Relaxed point defects in Mn5O8 (C2/m)

Each is one defect in a periodic cell, named by the atoms that it adds and removes. Nearby atoms may have rearranged, and its site needn't be the most stable one. Unless it was free, the lattice is the bulk crystal's, which may come from another functional.

One Mn vacancy (Mn39O64, net moment 3 μB), relaxed in r2SCANh:
103
Lattice="-3.1984 -5.6914 9.1383 3.1984 -5.6914 -9.1383 11.9107 11.3829 -4.5636" pbc="T T T"
O 13.121 5.691 -11
Mn 11.514 2.848 -9.875
O 9.655 1.554 -9.594
O 12.218 4.42 -8.67
O 12.218 6.963 -8.67
O 7.064 -1.559 -8.611
Mn 5.218 -2.861 -8.422
Mn 10.35 0 -8.383
O 3.57 -5.691 -7.348
O 8.767 2.819 -7.223
O 8.737 0 -7.085
Mn 7.542 -1.37 -6.807
Mn 7.542 1.37 -6.807
O 11.56 2.843 -6.579
O 11.56 8.54 -6.579
O 6.345 0 -6.518
O 6.325 -2.84 -6.396
O 11.534 5.691 -6.441
Mn 4.708 0 -5.325
Mn 9.91 2.845 -5.308
O 2.813 -7.083 -5.051
O 2.813 -4.299 -5.051
O 7.998 -1.565 -4.994
O 7.998 1.565 -4.994
O 7.997 4.13 -4.992
Mn 1.619 -5.691 -4.569
Mn 6.72 -2.865 -4.542
Mn 6.72 2.865 -4.542
Mn 3.812 -2.913 -4.242
O 5.3 -1.61 -4.066
O 10.609 1.284 -4.116
O 5.3 1.61 -4.066
O 10.615 4.411 -4.12
O 10.615 6.972 -4.12
O 5.325 -4.069 -4.045
Mn 8.738 0 -3.826
Mn 8.711 5.691 -3.826
O 2.038 -8.534 -2.655
O 2.029 -5.691 -2.736
O 2.038 -2.848 -2.655
O 7.096 -2.841 -2.687
O 7.096 2.841 -2.687
O 7.055 0 -2.62
O 7.057 5.691 -2.611
Mn 0.849 -9.895 -2.317
Mn 0.847 -7.182 -2.316
Mn 0.847 -4.201 -2.316
Mn 0.849 -1.488 -2.317
Mn 11.09 4.204 -2.332
Mn 11.09 7.179 -2.332
Mn 5.882 -4.318 -2.245
Mn 5.89 -1.376 -2.227
Mn 5.89 1.376 -2.227
Mn 5.882 4.318 -2.245
O 9.901 2.849 -2.055
O 9.901 8.534 -2.055
O 4.727 -5.691 -1.907
O 4.725 0 -1.914
O 9.909 5.691 -1.869
O 4.727 -2.843 -1.77
O 4.727 2.843 -1.77
Mn 3.13 -5.691 -0.67
Mn 3.127 0 -0.656
Mn 8.316 2.844 -0.737
O 1.312 -10.097 -0.507
O 1.318 -6.981 -0.496
O 1.318 -4.402 -0.496
O 6.451 -1.552 -0.461
O 1.312 -1.286 -0.507
O 6.451 1.552 -0.461
O 6.457 4.137 -0.455
Mn 0.015 -5.691 -0.036
Mn 10.307 5.691 -0.001
Mn 5.163 -2.855 0.058
Mn 5.163 2.855 0.058
O 3.866 -4.133 0.527
O 3.87 -1.568 0.519
O 3.87 1.568 0.519
O 9.043 4.412 0.451
O 9.043 6.971 0.451
Mn 2.02 -2.831 0.716
Mn 7.172 0 0.758
O 0.395 -5.691 1.841
O 5.568 2.872 1.915
O 0.389 -8.532 1.969
O 0.389 -2.851 1.969
O 5.556 0 2.047
Mn -0.784 -9.92 2.252
Mn -0.784 -1.463 2.252
Mn 4.327 -1.344 2.323
Mn 4.327 1.344 2.323
O 3.183 0 2.56
O 3.127 -2.851 2.742
O 8.336 5.691 2.669
Mn 6.711 2.847 3.83
O -0.292 -7.036 4.068
O -0.292 -4.347 4.068
O 4.799 1.561 4.147
Mn 8.705 5.691 4.541
Mn 0.613 -2.778 4.897
O 7.41 4.407 5.022
O 2.126 -1.623 5.093
O -1.165 -5.691 6.39
